Relaxed surfaces of LaHf2Ir2 (I4/mmm)

Miller indices refer to the conventional cell with roughly a = 4.5 Å, c = 11.1 Å. A slab's termination, or an adsorbate's site, needn't be the most stable one. Unless it was free, the lattice is the bulk crystal's, which may come from another functional.

A (001) slab (12 Hf, 12 Ir and 6 La atoms), relaxed in r2SCAN:
30
Lattice="4.5078 0 0 0 9.0157 0 0 0 32.1837" pbc="T T F"
La 0 9.008 8.046
Ir 2.254 2.047 9.177
Ir 2.254 6.972 9.182
Hf 2.254 4.51 10.344
Hf 0 2.242 10.558
Hf 0 6.779 10.567
Hf 2.254 0.003 10.704
Ir 0 4.506 11.881
Ir 0 0.007 12.085
La 2.254 2.348 13.327
La 2.254 6.678 13.343
Ir 0 4.502 14.643
Ir 0 0.003 14.676
Hf 2.254 0.004 16.086
Hf 0 2.257 16.09
Hf 2.254 4.505 16.094
Hf 0 6.758 16.097
Ir 2.254 2.26 17.541
Ir 2.254 6.759 17.508
La 0 0.084 18.841
La 0 4.414 18.857
Ir 2.254 6.755 20.099
Ir 2.254 2.255 20.303
Hf 0 6.759 21.48
Hf 2.254 4.52 21.626
Hf 2.254 8.998 21.616
Hf 0 2.252 21.839
Ir 0 4.715 23.007
Ir 0 8.806 23.002
La 2.254 6.77 24.138

A (001) slab (6 Hf, 6 Ir and 3 La atoms), relaxed in r2SCAN with the first 7 atoms held:
15
Lattice="4.5078 0 0 0 4.5078 0 0 0 30.8638" pbc="T T F"
Ir 0 0 12.015
La 2.254 2.254 13.335
Ir 0 0 14.654
Hf 2.254 0 16.092
Hf 0 2.254 16.092
Ir 2.254 2.254 17.529
La 0 0 18.849
La 0 0 8.044
Ir 2.254 2.254 9.169
Hf 2.254 0 10.584
Hf 0 2.254 10.584
Ir 2.254 2.254 20.166
Hf 2.254 0 21.635
Hf 0 2.254 21.635
Ir 0 0 22.924

A (103) slab (10 Hf, 10 Ir and 5 La atoms), relaxed in r2SCAN:
25
Lattice="4.5078 0 0 -2.2539 8.7254 0 0 0 28.4606" pbc="T T F"
Hf 2.254 1.659 7.751
Ir 0 7.826 8.25
La 2.264 5.008 8.624
Ir 0 2.574 8.865
Hf 2.254 8.705 9.228
Hf 0.001 6.954 10.691
Ir 0.001 4.306 10.975
La 2.253 1.767 11.309
Ir 2.255 7.888 11.793
Hf 2.255 5.222 12.107
Hf 0 3.475 13.528
Ir 0 0.824 13.826
La 0 6.971 14.23
Ir 2.254 4.392 14.634
Hf 2.254 1.741 14.933
Hf 2.253 8.719 16.353
Ir 2.253 6.054 16.668
La 0.001 3.448 17.151
Ir 2.253 0.91 17.486
Hf -0.001 6.987 17.769
Hf 2.254 5.236 19.233
Ir 2.254 2.642 19.596
La -0.01 0.208 19.836
Ir 0 6.115 20.21
Hf 0 3.556 20.71

A (105) slab (24 Hf, 24 Ir and 12 La atoms), relaxed in r2SCAN:
60
Lattice="4.5078 0 0 0 25.093 0 0 0 27.528" pbc="T T F"
Ir 0 15.402 8.046
La 0 0.055 8.235
Hf 2.254 5.13 8.237
Ir 2.254 2.511 8.301
Hf 0 17.923 8.257
Hf 2.254 15.877 9.236
Hf 0 3.263 9.435
Ir 0 5.854 9.487
Ir 2.254 18.468 9.583
La 2.254 8.179 9.749
Ir 0 11.005 9.937
La 0 20.968 9.908
Hf 0 13.716 10.072
Ir 2.254 23.746 10.133
Hf 2.254 1.255 10.55
Hf 2.254 11.654 11.061
Ir 2.254 14.326 11.437
Hf 0 24.3 11.451
La 0 17.017 11.665
Ir 0 1.89 11.768
La 2.254 4.535 11.81
Ir 0 6.993 11.963
Ir 2.254 19.633 11.986
Hf 0 9.651 12.15
Hf 2.254 22.268 12.359
Hf 2.254 7.688 13.238
Hf 0 20.24 13.305
Ir 2.254 10.355 13.402
La 0 12.949 13.502
Ir 0 22.883 13.666
Ir 2.254 15.555 13.862
La 2.254 0.396 14.026
Ir 0 2.99 14.126
Hf 2.254 18.198 14.223
Hf 0 5.657 14.29
Hf 0 16.17 15.169
Hf 2.254 3.694 15.378
Ir 0 18.805 15.542
Ir 2.254 6.353 15.565
La 0 8.81 15.718
Ir 2.254 11.455 15.76
La 2.254 21.421 15.863
Hf 2.254 14.138 16.077
Ir 0 24.112 16.091
Hf 0 1.691 16.467
Hf 0 12.09 16.978
Ir 0 14.692 17.395
Hf 2.254 24.722 17.456
Ir 2.254 2.34 17.591
La 2.254 17.47 17.62
La 0 5.166 17.779
Ir 0 19.97 17.945
Ir 2.254 7.491 18.041
Hf 2.254 10.082 18.093
Hf 0 22.561 18.292
Ir 0 10.834 19.227
Hf 0 8.215 19.291
La 2.254 13.29 19.293
Hf 2.254 20.515 19.271
Ir 2.254 23.037 19.482

A (104) slab (18 Hf, 18 Ir and 9 La atoms), relaxed in r2SCAN with the first 20 atoms held:
45
Lattice="4.5078 0 0 0 21.137 0 0 0 26.325" pbc="T T F"
Ir 2.254 8.366 11.348
Hf 2.254 0.471 11.398
Ir 2.254 3.143 11.449
La 0 5.755 11.398
Hf 2.254 11.039 11.398
Ir 0 17.012 12.524
Hf 0 9.116 12.574
Ir 0 11.789 12.625
La 2.254 14.401 12.574
Hf 0 19.685 12.574
Ir 2.254 4.521 13.7
La 0 1.909 13.751
Hf 2.254 7.194 13.751
Hf 2.254 17.762 13.751
Ir 2.254 20.435 13.801
Hf 0 5.271 14.927
La 2.254 10.555 14.927
Ir 0 13.167 14.876
Hf 0 15.839 14.927
Ir 0 7.944 14.977
Hf 0 6.203 7.814
Ir 0 3.572 7.965
La 2.254 1.052 8.136
Ir 2.254 6.975 9.023
Hf 2.254 14.831 9.02
Hf 2.254 4.372 9.058
La 0 9.398 9.099
Ir 2.254 12.217 9.094
Hf 0 12.942 10.197
Ir 0 20.911 10.182
Hf 0 2.424 10.273
Ir 0 15.544 10.265
La 2.254 18.115 10.293
Ir 2.254 16.605 16.033
Ir 2.254 0.691 16.117
Hf 2.254 3.312 16.107
La 0 19.42 16.065
Hf 2.254 13.932 16.156
Ir 0 4.047 17.203
La 2.254 6.83 17.222
Hf 0 1.451 17.34
Ir 0 9.265 17.258
Hf 0 11.886 17.259
Ir 2.254 12.52 18.375
Hf 2.254 9.996 18.483
